Relaxed structures: Fddd TiGe2(111) on I4/mmm WSi2(001)

4 cells of TiGe2(111) on 10 of WSi2(001), with [01-1] along [100]; the film is strained by +4.7% and +1.0% in the plane and −1.1% along its normal. The learned potential PET-MAD placed the film on the substrate, for up to three pairs of terminations. DFT then relaxed up to 6 Å on each side of the interface, with the rest of the substrate held and the rest of the film rigid, and the same atoms of each slab alone.

The interface (48 Ge, 60 Si, 24 Ti and 30 W atoms), relaxed in r2SCAN+rVV10:
162
Lattice="6.4072 0 0 0 16.018 0 0 0 35.84" pbc="T T F"
Si 1.607 1.6 6.786
Si 4.811 1.6 6.786
Si 1.607 4.804 6.786
Si 4.811 4.804 6.786
Si 1.607 8.007 6.786
Si 4.811 8.007 6.786
Si 1.607 11.211 6.786
Si 4.811 11.211 6.786
Si 1.607 14.414 6.786
Si 4.811 14.414 6.786
W 0.003 -0.001 8.063
W 3.206 -0.001 8.063
W 0.003 3.203 8.063
W 3.206 3.203 8.063
W 0.003 6.407 8.063
W 3.206 6.407 8.063
W 0.003 9.61 8.063
W 3.206 9.61 8.063
W 0.003 12.814 8.063
W 3.206 12.814 8.063
Si 1.605 1.6 9.313
Si 4.809 1.6 9.313
Si 1.605 4.804 9.313
Si 4.809 4.804 9.313
Si 1.605 8.007 9.313
Si 4.809 8.007 9.313
Si 1.605 11.211 9.313
Si 4.809 11.211 9.313
Si 1.605 14.415 9.313
Si 4.809 14.415 9.313
Si 0.001 -0.001 10.618
Si 3.205 -0.001 10.618
Si 0.001 3.203 10.618
Si 3.205 3.203 10.618
Si 0.001 6.406 10.618
Si 3.205 6.406 10.618
Si 0.001 9.61 10.618
Si 3.205 9.61 10.618
Si 0.001 12.813 10.618
Si 3.205 12.813 10.618
W 1.602 1.602 11.908
W 4.805 1.602 11.908
W 1.602 4.805 11.908
W 4.805 4.805 11.908
W 1.602 8.009 11.908
W 4.805 8.009 11.908
W 1.602 11.213 11.908
W 4.805 11.213 11.908
W 1.602 14.416 11.908
W 4.805 14.416 11.908
Si 0.006 3.198 13.22
Si 3.203 3.195 13.214
Si 0.001 6.407 13.199
Si 3.208 6.408 13.199
Si 0 9.621 13.21
Si 3.203 9.622 13.198
Si 3.2 12.813 13.221
Si 6.402 12.816 13.228
Si 3.205 16.011 13.225
Si 6.404 16.009 13.218
Si 4.814 1.596 14.549
Si 1.609 4.806 14.533
Si 4.811 4.794 14.522
Si 1.603 8.023 14.492
Si 4.812 8.037 14.494
Si 1.584 11.205 14.529
Si 4.797 11.234 14.518
Si 1.593 14.393 14.531
Si 1.595 1.591 14.552
Si 4.802 14.398 14.566
W 3.188 9.63 15.748
W 3.212 3.202 15.811
W 0.012 6.421 15.785
W 3.24 6.434 15.796
W 6.402 9.639 15.792
W 3.17 12.767 15.833
W 6.406 12.794 15.82
W 0.004 15.994 15.81
W 3.197 15.997 15.844
W 0.007 3.207 15.858
Si 1.56 8.021 16.995
Si 4.826 8.098 17.029
Si 4.812 4.824 17.087
Si 1.654 4.859 17.144
Si 4.771 11.156 17.1
Si 1.622 14.416 17.068
Si 1.593 1.586 17.165
Si 4.819 1.569 17.165
Si 1.603 11.216 17.239
Si 4.644 14.252 17.178
Ge 6.209 15.636 18.437
Ge 3.193 3.174 18.483
Ge 6.385 6.439 18.465
Ge 3.313 6.606 18.477
Ge 2.809 9.405 18.451
Ge 0.032 3.248 18.651
Ge 3.088 15.785 18.797
Ge 5.977 11.809 19.149
Ti 5.174 9.218 19.378
Ti 1.666 13.417 19.379
Ti 4.881 1.444 19.781
Ti 1.761 5.111 19.8
Ti 4.897 14.252 20.307
Ti 1.683 2.131 20.425
Ti 1.59 10.341 20.451
Ge 3.716 11.904 20.52
Ti 4.884 6.095 20.579
Ge 0.819 7.766 20.644
Ge 0.741 15.755 20.791
Ge 3.914 3.704 20.887
Ge 3.787 8.566 21.576
Ge 0.556 12.592 21.685
Ge 3.705 0.512 21.761
Ge 0.466 4.515 21.803
Ge 5.952 10.084 22.047
Ge 2.754 14.123 21.982
Ge 5.968 2.143 22.081
Ge 2.73 6.19 22.068
Ge 5.999 7.062 22.907
Ge 2.791 11.018 22.892
Ge 2.761 2.994 23.017
Ge 5.951 15.016 22.965
Ti 1.718 8.64 23.314
Ti 4.854 12.616 23.273
Ti 1.66 0.593 23.35
Ti 4.854 4.654 23.387
Ti 4.837 1.446 24.311
Ti 1.633 5.45 24.311
Ti 4.837 9.454 24.311
Ti 1.633 13.459 24.311
Ge 0.597 3.047 24.575
Ge 3.8 7.052 24.575
Ge 0.597 11.056 24.575
Ge 3.8 15.061 24.575
Ge 3.769 3.857 25.594
Ge 0.566 7.861 25.594
Ge 3.769 11.866 25.594
Ge 0.566 15.87 25.594
Ge 2.686 1.457 25.891
Ge 5.89 5.462 25.891
Ge 2.686 9.466 25.891
Ge 5.89 13.47 25.891
Ge 5.833 2.265 26.69
Ge 2.63 6.27 26.69
Ge 5.833 10.274 26.69
Ge 2.63 14.279 26.69
Ti 1.599 3.876 27.175
Ti 4.802 7.881 27.175
Ti 1.599 11.885 27.175
Ti 4.802 15.89 27.175
Ti 1.597 0.613 28.095
Ti 4.801 4.617 28.095
Ti 1.597 8.622 28.095
Ti 4.801 12.626 28.095
Ge 3.556 2.292 28.463
Ge 0.352 6.296 28.463
Ge 3.556 10.301 28.463
Ge 0.352 14.305 28.463
Ge 6.308 2.468 29.094
Ge 3.104 6.473 29.094
Ge 6.308 10.477 29.094
Ge 3.104 14.482 29.094

The strained slab of Fddd TiGe2(111) alone (48 Ge and 24 Ti atoms), relaxed in r2SCAN+rVV10:
72
Lattice="6.4072 0 0 0 16.018 0 0 0 24" pbc="T T F"
Ge 3.534 3.674 6.672
Ge 0.331 7.679 6.672
Ge 3.535 11.683 6.672
Ge 0.331 15.688 6.672
Ge 6.199 3.802 7.27
Ge 2.995 7.806 7.27
Ge 6.199 11.811 7.27
Ge 2.995 15.815 7.27
Ti 4.969 1.45 7.707
Ti 1.766 5.454 7.707
Ti 4.969 9.458 7.707
Ti 1.766 13.463 7.707
Ti 1.743 2.183 8.631
Ti 4.947 6.188 8.631
Ti 1.743 10.192 8.631
Ti 4.947 14.196 8.631
Ge 3.93 3.792 9.083
Ge 0.726 7.796 9.083
Ge 3.93 11.801 9.083
Ge 0.727 15.805 9.083
Ge 3.83 0.552 9.872
Ge 0.626 4.556 9.872
Ge 3.829 8.561 9.872
Ge 0.626 12.565 9.872
Ge 5.963 2.175 10.208
Ge 2.76 6.179 10.208
Ge 5.963 10.184 10.208
Ge 2.76 14.188 10.208
Ge 2.767 2.986 11.206
Ge 5.97 6.991 11.206
Ge 2.767 10.995 11.206
Ge 5.97 15 11.206
Ti 1.722 0.594 11.493
Ti 4.926 4.598 11.493
Ti 1.722 8.603 11.493
Ti 4.926 12.607 11.493
Ti 4.88 1.45 12.512
Ti 1.676 5.454 12.512
Ti 4.88 9.459 12.512
Ti 1.676 13.463 12.512
Ge 0.64 3.052 12.777
Ge 3.844 7.056 12.777
Ge 0.64 11.061 12.777
Ge 3.844 15.065 12.777
Ge 3.813 3.861 13.795
Ge 0.609 7.866 13.795
Ge 3.813 11.87 13.795
Ge 0.609 15.875 13.795
Ge 2.73 1.461 14.093
Ge 5.933 5.466 14.093
Ge 2.73 9.47 14.093
Ge 5.933 13.475 14.093
Ge 5.876 2.269 14.892
Ge 2.673 6.274 14.892
Ge 5.876 10.278 14.892
Ge 2.673 14.283 14.892
Ti 1.642 3.881 15.377
Ti 4.845 7.885 15.377
Ti 1.642 11.89 15.377
Ti 4.845 15.894 15.377
Ti 1.64 0.617 16.296
Ti 4.844 4.622 16.296
Ti 1.64 8.626 16.296
Ti 4.844 12.63 16.296
Ge 3.599 2.296 16.664
Ge 0.396 6.301 16.664
Ge 3.599 10.305 16.664
Ge 0.396 14.31 16.664
Ge 6.351 2.472 17.296
Ge 3.147 6.477 17.296
Ge 6.351 10.481 17.296
Ge 3.147 14.486 17.296
